Relaxed point defects in LiB6C (Immm)

Each is one defect in a periodic cell, named by the atoms that it adds and removes. Nearby atoms may have rearranged, and its site needn't be the most stable one. Unless it was free, the lattice is the bulk crystal's, which may come from another functional.

One interstitial H atom (B24C4HLi4, net moment 1 μB), relaxed in r2SCAN with the lattice free:
33
Lattice="-0.1655 -9.0844 -0.0084 -1.9916 13.5892 2.8425 -0.4927 -27.2637 -11.3417" pbc="T T T"
B -1.251 -22.664 -9.438
B -1.598 -24.124 -8.488
B -1.695 -21.212 -8.535
Li -2.254 -17.023 -8.517
B -1.231 -22.659 -7.601
B -2.435 -12.648 -6.992
B -2.388 -14.572 -6.948
B -1.668 -18.155 -6.609
B -1.274 -19.634 -5.69
B -1.232 -16.7 -5.667
C -2.486 -15.582 -5.667
C -2.385 -11.685 -5.651
Li -0.633 -21.621 -5.596
B -1.527 -9.095 -4.797
B -2.431 -12.676 -4.304
B -2.321 -5.556 -4.328
B -0.395 -17.278 -4.161
B -0.201 -10.083 -4.161
B -1.098 -13.709 -3.692
C -0.225 -11.04 -2.798
C -0.598 -7.441 -2.825
B -1.481 -6.12 -2.819
B -1.361 -3.123 -2.763
Li -2.141 -1.168 -2.832
B -0.942 -4.62 -1.876
B -0.259 -8.169 -1.484
B -1.355 -0.068 -0.815
Li -0.212 -5.638 0.043
B -0.938 1.457 0.035
H -1.28 -2.362 0.101
B -0.639 -1.377 0.07
B -1.32 -0.033 0.968
B -2.114 3.561 1.367
